Relaxed structures from a DFT study of In on W's site at the top of the slip by 1/2[11-1] on (112) in W (Im-3m)

They can include metastable forms and reference structures, such as a clean host or a free molecule. Learned potentials proposed many of the starting structures, and made any amorphous part.

A guest at one site (InW101), relaxed in r2SCAN with the slip held:
102
Lattice="0 -8.9631 0 8.2331 4.4815 0 0.6495 -2.2408 22.1807" pbc="T T T"
W 0.915 -6.723 0.546
W 3.658 -6.722 0.546
W 0.916 -2.24 0.546
W 3.659 -2.242 0.546
W 6.403 -2.241 0.545
W 6.404 2.242 0.546
W 1.828 -4.482 1.838
W 4.576 -4.482 1.841
W 7.317 -4.482 1.839
W 1.831 0 1.841
W 4.574 0.001 1.837
W 7.319 0 1.838
W 2.746 -6.723 3.132
W 2.745 -2.24 3.132
W 5.489 -2.239 3.132
W 8.232 -2.242 3.13
W 5.489 2.239 3.132
W 8.232 2.242 3.129
W 0.914 -8.963 4.422
W 0.915 -4.482 4.423
W 3.657 -4.482 4.42
W 6.406 -4.481 4.434
W 3.662 0.001 4.419
W 6.402 0 4.421
W 1.829 -6.719 5.716
W 4.576 -6.721 5.723
W 1.829 -2.243 5.716
W 4.575 -2.242 5.722
W 7.317 -2.247 5.712
W 7.318 2.247 5.712
W 2.745 -4.481 6.993
W 5.457 -4.48 6.994
W 8.236 -4.481 7.022
W 2.761 -0.001 6.974
W 5.506 -0.001 6.993
W 8.228 0 6.983
W 0.908 -6.682 8.302
W 3.661 -6.749 8.319
W 0.907 -2.281 8.301
W 3.657 -2.215 8.319
W 6.412 -2.249 8.296
W 6.41 2.249 8.295
In 1.838 -8.963 9.603
W 1.836 -4.483 9.559
W 4.533 -4.48 9.588
W 7.16 -4.481 9.588
W 4.743 -0.001 9.577
W 7.335 0.001 9.599
W 1.541 -6.68 11.105
W 4.316 -6.693 11.113
W 1.542 -2.286 11.103
W 4.321 -2.269 11.113
W 7.063 -2.234 11.103
W 7.069 2.236 11.103
W 2.477 -8.964 12.394
W 2.488 -4.481 12.398
W 5.23 -4.482 12.392
W 7.957 -4.482 12.408
W 5.21 0 12.367
W 7.978 0.001 12.399
W 0.649 -6.718 13.691
W 3.396 -6.719 13.693
W 6.136 -6.727 13.691
W 0.649 -2.244 13.692
W 3.397 -2.244 13.692
W 6.136 -2.236 13.692
W 1.565 -8.963 14.968
W 1.565 -4.481 14.97
W 4.312 -4.482 14.972
W 7.054 -4.481 14.968
W 4.307 0 14.961
W 7.05 0 14.964
W 2.479 -6.723 16.264
W 5.224 -6.721 16.264
W 2.479 -2.241 16.263
W 5.223 -2.241 16.263
W 7.968 -2.241 16.265
W 7.968 2.241 16.265
W 0.649 -8.963 17.555
W 3.394 -8.963 17.553
W 0.649 -4.481 17.555
W 3.394 -4.481 17.555
W 6.139 -4.482 17.558
W 6.139 0 17.554
W 1.564 -6.722 18.849
W 4.309 -6.723 18.848
W 7.053 -6.723 18.85
W 1.564 -2.241 18.848
W 4.309 -2.24 18.848
W 7.053 -2.241 18.849
W 2.479 -8.962 20.14
W 2.479 -4.481 20.141
W 5.223 -4.483 20.139
W 7.968 -4.482 20.141
W 5.224 0.001 20.14
W 7.968 0 20.14
W 0.65 -6.722 21.433
W 3.394 -6.722 21.434
W 6.137 -6.723 21.433
W 0.651 -2.241 21.435
W 3.393 -2.24 21.434
W 6.138 -2.241 21.434

A guest at one site (InW101), relaxed in r2SCAN with the slip held:
102
Lattice="0 -8.9631 0 8.2331 4.4815 0 0.6495 -2.2408 22.1807" pbc="T T T"
W 0.917 -6.723 0.546
W 3.659 -6.723 0.541
W 0.913 -2.24 0.544
W 3.66 -2.24 0.545
W 6.401 -2.241 0.544
W 6.404 2.241 0.545
W 1.831 -4.482 1.836
W 4.573 -4.484 1.835
W 7.319 -4.48 1.835
W 1.83 0 1.837
W 4.573 0.002 1.836
W 7.319 -0.001 1.835
W 2.743 -6.722 3.13
W 2.744 -2.241 3.127
W 5.495 -2.241 3.136
W 8.229 -2.24 3.125
W 5.488 2.241 3.128
W 8.233 2.24 3.13
W 0.915 -8.97 4.419
W 0.915 -4.475 4.418
W 3.663 -4.477 4.416
W 6.399 -4.477 4.417
W 3.664 -0.005 4.417
W 6.398 -0.004 4.417
W 1.839 -6.723 5.677
W 4.576 -6.722 5.714
W 1.836 -2.24 5.713
W 4.555 -2.24 5.713
W 7.331 -2.242 5.739
W 7.305 2.241 5.705
W 2.747 -4.499 7.005
W 5.493 -4.478 6.987
W 8.225 -4.519 6.983
W 2.747 0.017 7.005
W 5.494 -0.003 6.988
W 8.226 0.038 6.982
W 3.741 -6.721 8.298
W 0.922 -2.24 8.296
W 3.664 -2.242 8.291
W 6.315 -2.24 8.297
W 6.411 2.241 8.304
In 0.903 -6.723 8.374
W 1.871 -9.043 9.63
W 4.555 -4.474 9.605
W 7.296 -4.464 9.57
W 1.868 -4.405 9.631
W 4.559 -0.005 9.605
W 7.294 -0.017 9.571
W 1.601 -6.722 11.11
W 4.315 -6.723 11.114
W 1.553 -2.241 11.137
W 4.29 -2.24 11.097
W 7.018 -2.239 11.12
W 7.074 2.238 11.083
W 2.479 -8.958 12.397
W 2.48 -4.488 12.396
W 5.226 -4.489 12.396
W 7.966 -4.478 12.391
W 5.225 0.008 12.397
W 7.966 -0.002 12.392
W 0.651 -6.722 13.683
W 3.396 -6.723 13.689
W 6.143 -6.722 13.687
W 0.647 -2.242 13.701
W 3.393 -2.241 13.693
W 6.133 -2.24 13.686
W 1.563 -8.96 14.972
W 1.563 -4.484 14.974
W 4.31 -4.48 14.971
W 7.054 -4.481 14.969
W 4.309 0 14.971
W 7.053 -0.001 14.971
W 2.478 -6.722 16.26
W 5.224 -6.722 16.261
W 2.48 -2.24 16.263
W 5.224 -2.242 16.262
W 7.966 -2.241 16.259
W 7.967 2.241 16.263
W 0.649 -8.963 17.555
W 3.395 -8.963 17.556
W 0.649 -4.482 17.555
W 3.394 -4.482 17.557
W 6.138 -4.482 17.555
W 6.138 0.001 17.555
W 1.564 -6.722 18.846
W 4.308 -6.722 18.847
W 7.052 -6.723 18.846
W 1.565 -2.241 18.846
W 4.309 -2.241 18.847
W 7.053 -2.24 18.848
W 2.478 -8.963 20.139
W 2.479 -4.482 20.14
W 5.224 -4.482 20.139
W 7.969 -4.481 20.141
W 5.223 0 20.142
W 7.968 0 20.14
W 0.649 -6.723 21.433
W 3.394 -6.721 21.431
W 6.139 -6.722 21.431
W 0.65 -2.241 21.432
W 3.394 -2.242 21.43
W 6.138 -2.241 21.431

A guest at one site (InW101), relaxed in r2SCAN with the slip held:
102
Lattice="0 -8.9631 0 8.2331 4.4815 0 0.6495 -2.2408 22.1807" pbc="T T T"
W 0.915 -6.723 0.542
W 3.661 -6.721 0.543
W 0.915 -2.24 0.542
W 3.66 -2.242 0.543
W 6.402 -2.239 0.542
W 6.402 2.238 0.542
W 1.828 -4.482 1.836
W 4.575 -4.482 1.835
W 7.323 -4.481 1.843
W 1.826 0 1.827
W 4.574 0 1.832
W 7.318 0 1.837
W 2.745 -6.717 3.121
W 2.745 -2.247 3.121
W 5.495 -2.246 3.124
W 8.227 -2.245 3.121
W 5.495 2.247 3.124
W 8.227 2.246 3.12
W 0.918 -8.964 4.442
W 0.906 -4.481 4.415
W 3.667 -4.481 4.418
W 6.381 -4.481 4.426
W 3.674 0 4.366
W 6.41 0 4.419
W 1.819 -6.666 5.688
W 4.577 -6.741 5.731
W 1.821 -2.295 5.688
W 4.576 -2.223 5.73
W 7.326 -2.242 5.714
W 7.325 2.242 5.714
W 2.746 -4.482 7.002
W 5.486 -4.481 7.004
W 8.163 -4.481 6.993
In 2.744 0 7.009
W 5.558 -0.001 7.008
W 8.235 0 7.01
W 0.913 -6.737 8.287
W 3.669 -6.67 8.342
W 3.669 -2.293 8.342
W 0.91 -2.227 8.289
W 6.397 -2.24 8.317
W 6.397 2.24 8.317
W 1.8 -8.961 9.638
W 1.828 -4.483 9.6
W 4.595 -4.481 9.609
W 7.325 -4.479 9.602
W 4.549 -0.002 9.577
W 7.346 -0.001 9.601
W 1.562 -6.72 11.105
W 4.314 -6.732 11.11
W 1.568 -2.244 11.105
W 4.317 -2.231 11.111
W 7.047 -2.242 11.111
W 7.045 2.244 11.107
W 2.474 -8.964 12.398
W 2.483 -4.482 12.387
W 5.222 -4.482 12.4
W 7.97 -4.482 12.392
W 5.223 0.002 12.385
W 7.969 0 12.392
W 0.648 -6.721 13.69
W 3.394 -6.723 13.689
W 6.139 -6.722 13.693
W 0.648 -2.242 13.689
W 3.396 -2.239 13.689
W 6.138 -2.241 13.693
W 1.563 -8.963 14.971
W 1.566 -4.481 14.969
W 4.31 -4.481 14.971
W 7.053 -4.482 14.969
W 4.308 0 14.971
W 7.052 0.001 14.967
W 2.478 -6.722 16.261
W 5.223 -6.722 16.261
W 2.478 -2.241 16.262
W 5.224 -2.24 16.262
W 7.968 -2.24 16.263
W 7.969 2.24 16.263
W 0.65 -8.963 17.554
W 3.393 -8.962 17.554
W 0.65 -4.482 17.552
W 3.394 -4.482 17.553
W 6.138 -4.483 17.554
W 6.138 0.001 17.555
W 1.565 -6.722 18.846
W 4.308 -6.723 18.847
W 7.053 -6.723 18.845
W 1.565 -2.24 18.847
W 4.308 -2.241 18.845
W 7.052 -2.241 18.847
W 2.479 -8.964 20.139
W 2.479 -4.481 20.138
W 5.223 -4.483 20.136
W 7.968 -4.482 20.139
W 5.223 0.001 20.137
W 7.968 0.001 20.138
W 0.65 -6.722 21.431
W 3.393 -6.722 21.431
W 6.138 -6.722 21.433
W 0.647 -2.241 21.431
W 3.395 -2.241 21.432
W 6.139 -2.241 21.429

A guest at one site (InW101), relaxed in r2SCAN with the slip held:
102
Lattice="0 -8.9631 0 8.2331 4.4815 0 0.6495 -2.2408 22.1807" pbc="T T T"
In 0.915 -6.723 0.55
W 3.725 -6.723 0.55
W 0.915 -2.241 0.548
W 3.664 -2.241 0.541
W 6.337 -2.24 0.547
W 6.399 2.241 0.555
W 7.317 -4.464 1.835
W 7.317 -0.017 1.835
W 4.563 -4.481 1.852
W 1.841 -4.425 1.873
W 1.842 -0.057 1.872
W 4.564 0 1.852
W 2.736 -6.722 3.124
W 2.753 -2.24 3.146
W 5.484 -2.241 3.144
W 5.512 2.241 3.138
W 8.227 2.24 3.145
W 8.22 -2.24 3.2
W 0.914 -8.97 4.441
W 0.915 -4.474 4.441
W 3.665 -4.487 4.441
W 6.398 -4.488 4.438
W 3.665 0.005 4.441
W 6.398 0.006 4.439
W 1.835 -6.723 5.737
W 4.568 -6.722 5.721
W 1.831 -2.241 5.727
W 4.575 -2.241 5.726
W 7.317 -2.241 5.731
W 7.317 2.241 5.729
W 2.745 -4.482 7.008
W 5.489 -4.479 7.009
W 8.232 -4.481 7.008
W 2.745 0 7.009
W 5.489 -0.002 7.009
W 8.233 0 7.008
W 0.915 -6.723 8.301
W 3.664 -6.722 8.304
W 0.913 -2.241 8.306
W 3.656 -2.241 8.307
W 6.403 -2.24 8.31
W 6.402 2.24 8.302
W 1.83 -8.962 9.591
W 1.829 -4.482 9.592
W 4.572 -4.482 9.592
W 7.319 -4.483 9.596
W 4.576 -0.002 9.594
W 7.317 0.002 9.593
W 1.561 -6.721 11.098
W 4.306 -6.72 11.097
W 1.567 -2.241 11.097
W 4.311 -2.243 11.096
W 7.051 -2.239 11.099
W 7.056 2.239 11.097
W 2.48 -8.963 12.382
W 2.478 -4.481 12.386
W 5.225 -4.482 12.384
W 7.968 -4.482 12.386
W 5.221 0 12.388
W 7.969 0.001 12.388
W 0.649 -6.723 13.683
W 3.394 -6.72 13.681
W 6.138 -6.722 13.682
W 0.65 -2.24 13.683
W 3.395 -2.243 13.681
W 6.138 -2.241 13.683
W 1.567 -8.963 14.962
W 1.563 -4.482 14.962
W 4.309 -4.481 14.964
W 7.051 -4.481 14.963
W 4.309 0 14.958
W 7.053 0 14.962
W 2.48 -6.722 16.255
W 5.223 -6.724 16.254
W 2.48 -2.241 16.255
W 5.222 -2.239 16.255
W 7.968 -2.242 16.254
W 7.968 2.242 16.254
W 0.644 -8.963 17.54
W 3.394 -8.963 17.544
W 0.648 -4.481 17.55
W 3.395 -4.482 17.547
W 6.143 -4.482 17.556
W 6.139 0 17.55
W 1.564 -6.714 18.834
W 4.315 -6.717 18.836
W 7.047 -6.716 18.835
W 1.564 -2.249 18.835
W 4.315 -2.246 18.836
W 7.047 -2.246 18.835
W 2.491 -8.963 20.076
W 2.486 -4.481 20.131
W 5.201 -4.481 20.14
W 5.229 0 20.131
W 7.959 0 20.131
W 7.975 -4.481 20.151
W 0.639 -6.667 21.405
W 3.395 -6.74 21.441
W 6.148 -6.723 21.424
W 0.639 -2.295 21.403
W 3.394 -2.223 21.441
W 6.148 -2.24 21.424

A guest at one site (InW101), relaxed in r2SCAN with the slip held:
102
Lattice="0 -8.9631 0 8.2331 4.4815 0 0.6495 -2.2408 22.1807" pbc="T T T"
W 6.402 -2.222 0.541
W 6.403 2.223 0.541
W 0.926 -6.778 0.579
W 3.649 -6.723 0.559
W 0.925 -2.186 0.579
W 3.649 -2.24 0.559
W 1.823 -4.482 1.831
W 4.598 -4.481 1.843
W 7.312 -4.482 1.851
W 1.838 0 1.852
W 4.568 0 1.85
W 7.305 0 1.905
W 2.751 -6.717 3.147
W 2.75 -2.246 3.147
W 5.483 -2.248 3.145
W 8.233 -2.249 3.148
W 5.482 2.247 3.145
W 8.234 2.249 3.148
W 0.917 -8.963 4.432
W 0.919 -4.482 4.442
W 3.654 -4.481 4.426
W 6.402 -4.481 4.435
W 3.659 0 4.432
W 6.404 0 4.437
W 1.829 -6.721 5.729
W 4.575 -6.725 5.729
W 1.83 -2.242 5.729
W 4.575 -2.238 5.729
W 7.318 -2.241 5.728
W 7.318 2.242 5.728
W 2.747 -4.482 7.005
W 5.488 -4.481 7.004
W 8.234 -4.482 7.006
W 2.744 0 7.007
W 5.488 0 7.009
W 8.23 0 7.005
W 0.915 -6.723 8.303
W 3.659 -6.721 8.306
W 0.916 -2.241 8.304
W 3.658 -2.242 8.306
W 6.403 -2.243 8.308
W 6.404 2.244 8.307
W 1.831 -8.963 9.59
W 1.828 -4.483 9.591
W 4.569 -4.48 9.592
W 7.318 -4.481 9.591
W 4.577 -0.001 9.589
W 7.321 0.001 9.592
W 1.562 -6.723 11.096
W 4.306 -6.721 11.099
W 1.564 -2.241 11.097
W 4.314 -2.242 11.097
W 7.055 -2.239 11.098
W 7.051 2.241 11.098
W 2.479 -8.966 12.381
W 2.479 -4.48 12.381
W 5.225 -4.48 12.383
W 7.967 -4.481 12.385
W 5.223 -0.001 12.382
W 7.968 0 12.385
W 0.653 -6.722 13.683
W 3.394 -6.723 13.679
W 6.139 -6.723 13.682
W 0.649 -2.241 13.682
W 3.394 -2.241 13.684
W 6.135 -2.24 13.683
W 1.565 -8.964 14.96
W 1.565 -4.481 14.96
W 4.308 -4.484 14.96
W 7.053 -4.48 14.959
W 4.308 0.002 14.96
W 7.053 -0.001 14.96
W 7.964 -2.241 16.246
W 2.479 -6.722 16.251
W 5.223 -6.722 16.256
W 2.48 -2.241 16.254
W 5.229 -2.241 16.262
W 7.966 2.241 16.256
W 0.649 -8.972 17.54
W 3.4 -8.969 17.543
W 0.65 -4.474 17.54
W 3.4 -4.475 17.543
W 6.132 -4.476 17.541
W 6.132 -0.006 17.541
W 1.577 -6.722 18.783
W 4.315 -6.723 18.838
W 7.045 -6.723 18.836
W 1.571 -2.241 18.837
W 4.284 -2.241 18.845
W 7.06 -2.24 18.858
W 2.48 -8.945 20.147
W 2.48 -4.5 20.147
W 5.234 -4.482 20.13
W 7.957 -4.537 20.109
W 5.233 0 20.13
W 7.956 0.056 20.11
In 0.649 -6.722 21.434
W 3.46 -6.723 21.435
W 6.133 -6.722 21.442
W 0.649 -2.241 21.434
W 3.399 -2.241 21.427
W 6.072 -2.241 21.434
